Relaxed structures from a DFT study of Cl at the Σ9 (221)[1-10] symmetric tilt grain boundary in fcc Rh

They can include metastable forms and reference structures, such as a clean host or a free molecule. Learned potentials proposed many of the starting structures, and made any amorphous part.

A slab (ClRh151, net moment 3.5 μB), relaxed in r2SCAN with the first 24 atoms held:
152
Lattice="5.3749 8.0623 0 -5.3749 8.0623 0 0 0 36.47" pbc="T T F"
Rh -0.674 2.498 16.539
Rh -3.361 10.56 16.539
Rh -0.673 10.56 16.539
Rh 2.014 10.56 16.539
Rh -4.705 8.234 17.149
Rh -2.017 8.234 17.149
Rh 0.67 8.234 17.149
Rh 3.358 8.234 17.149
Rh -3.361 6.07 17.683
Rh -0.674 6.07 17.683
Rh 2.014 6.069 17.683
Rh -0.673 14.132 17.683
Rh 0.67 2.067 18.78
Rh -2.017 10.13 18.78
Rh 0.67 10.13 18.78
Rh 3.358 10.13 18.78
Rh -0.674 4.225 19.342
Rh 2.014 4.225 19.342
Rh -0.673 12.287 19.342
Rh 2.014 12.287 19.342
Rh -2.017 6.571 19.915
Rh 0.67 6.571 19.915
Rh 3.358 6.571 19.915
Rh 0.67 14.633 19.915
Rh -3.365 5.971 6.5
Rh -0.677 5.971 6.5
Rh 2.01 5.971 6.5
Rh -0.677 14.033 6.5
Rh -2.021 3.79 7.076
Rh 0.666 3.79 7.076
Rh -2.021 11.852 7.076
Rh 0.666 11.852 7.076
Rh -0.677 1.584 7.682
Rh -3.365 9.646 7.682
Rh -0.677 9.646 7.682
Rh 2.01 9.646 7.682
Rh -4.706 7.411 8.237
Rh -2.019 7.411 8.237
Rh 0.669 7.411 8.237
Rh 3.356 7.411 8.237
Rh -3.361 5.15 8.933
Rh -0.673 5.15 8.934
Rh 2.014 5.15 8.933
Rh -0.673 13.212 8.934
Rh 0.671 2.881 9.569
Rh -2.016 10.944 9.569
Rh 0.671 10.944 9.569
Rh 3.359 10.944 9.569
Rh -3.361 8.699 10.166
Rh -0.673 8.699 10.166
Rh 2.014 8.699 10.166
Rh 4.702 8.699 10.166
Rh -2.018 6.474 10.822
Rh 0.67 6.474 10.822
Rh 3.357 6.474 10.822
Rh 0.67 14.536 10.822
Rh -0.675 4.231 11.431
Rh 2.012 4.231 11.431
Rh -0.675 12.294 11.431
Rh 2.012 12.294 11.431
Rh 0.669 2.007 12.081
Rh -2.018 10.069 12.081
Rh 0.669 10.069 12.081
Rh 3.356 10.069 12.081
Rh -3.361 7.854 12.703
Rh -0.674 7.854 12.704
Rh 2.014 7.854 12.703
Rh 4.701 7.854 12.704
Rh -2.018 5.595 13.331
Rh 0.67 5.595 13.331
Rh 3.357 5.595 13.331
Rh 0.67 13.658 13.331
Rh -0.675 3.347 13.989
Rh 2.012 3.347 13.989
Rh -0.675 11.41 13.988
Rh 2.012 11.41 13.989
Rh 0.669 1.122 14.62
Rh -2.019 9.184 14.62
Rh 0.669 9.184 14.62
Rh 3.356 9.184 14.62
Rh -3.363 6.948 15.224
Rh -0.675 6.948 15.224
Rh 2.013 6.948 15.224
Rh -0.675 15.01 15.224
Rh -2.019 4.691 15.861
Rh 0.669 4.691 15.861
Rh -2.019 12.753 15.861
Rh 0.669 12.753 15.861
Rh -3.362 8.754 20.605
Rh -0.675 8.752 20.607
Rh 2.012 8.754 20.605
Rh 4.7 8.753 20.608
Rh 0.668 2.942 21.249
Rh 3.357 11.004 21.249
Rh -2.019 11.004 21.251
Rh 0.669 11.004 21.251
Rh -3.362 5.185 21.846
Rh -0.674 5.187 21.845
Rh 2.014 5.185 21.846
Rh -0.674 13.245 21.861
Rh -4.707 7.41 22.479
Rh -2.018 7.409 22.476
Rh 0.669 7.409 22.476
Rh 3.357 7.409 22.48
Rh -0.674 1.587 23.143
Rh -3.363 9.653 23.139
Rh -0.674 9.655 23.139
Rh 2.014 9.652 23.14
Rh -2.014 3.851 23.764
Rh 0.668 3.85 23.764
Rh -2.024 11.91 23.777
Rh 0.678 11.91 23.776
Rh -3.362 6.071 24.381
Rh -0.674 6.066 24.383
Rh 2.013 6.07 24.383
Rh -0.674 14.137 24.382
Rh -4.706 8.29 25.038
Rh -2.019 8.29 25.035
Rh 0.67 8.29 25.035
Rh 3.358 8.29 25.038
Rh -0.673 2.463 25.642
Rh -3.356 10.537 25.643
Rh 2.009 10.538 25.642
Rh -0.673 10.534 25.654
Rh -2.019 4.695 26.297
Rh 0.674 4.694 26.298
Rh -2.005 12.776 26.294
Rh 0.661 12.776 26.294
Rh -3.372 6.945 26.897
Rh -0.672 6.941 26.889
Rh 2.026 6.944 26.898
Rh -0.672 15.044 26.97
Rh -2.022 9.217 27.522
Rh 0.676 9.218 27.522
Rh 0.652 1.132 27.559
Rh 3.376 9.195 27.561
Rh -0.675 3.377 28.202
Rh 2 3.409 28.249
Rh -0.674 11.488 28.22
Rh 2.026 11.47 28.247
Rh -2.017 5.634 28.777
Rh 0.662 5.633 28.777
Rh 3.332 5.642 28.76
Rh 0.688 13.704 28.76
Rh -3.325 7.844 29.356
Rh -0.677 7.834 29.382
Rh 1.973 7.843 29.357
Rh -2.005 10.032 29.949
Rh 0.655 10.03 29.949
Rh 0.708 1.941 29.967
Rh 3.317 10.004 29.966
Cl -0.673 1.143 31.675
